Relaxed crystal structures

PuRu2 (Fd-3m), relaxed in PBE:
{"group": "Fd-3m", "origin": 2, "cell": {"a": 7.513}, "sites": [["Pu", "8a", 0.125, 0.125, 0.125], ["Ru", "16d", 0.5, 0.5, 0.5]]}
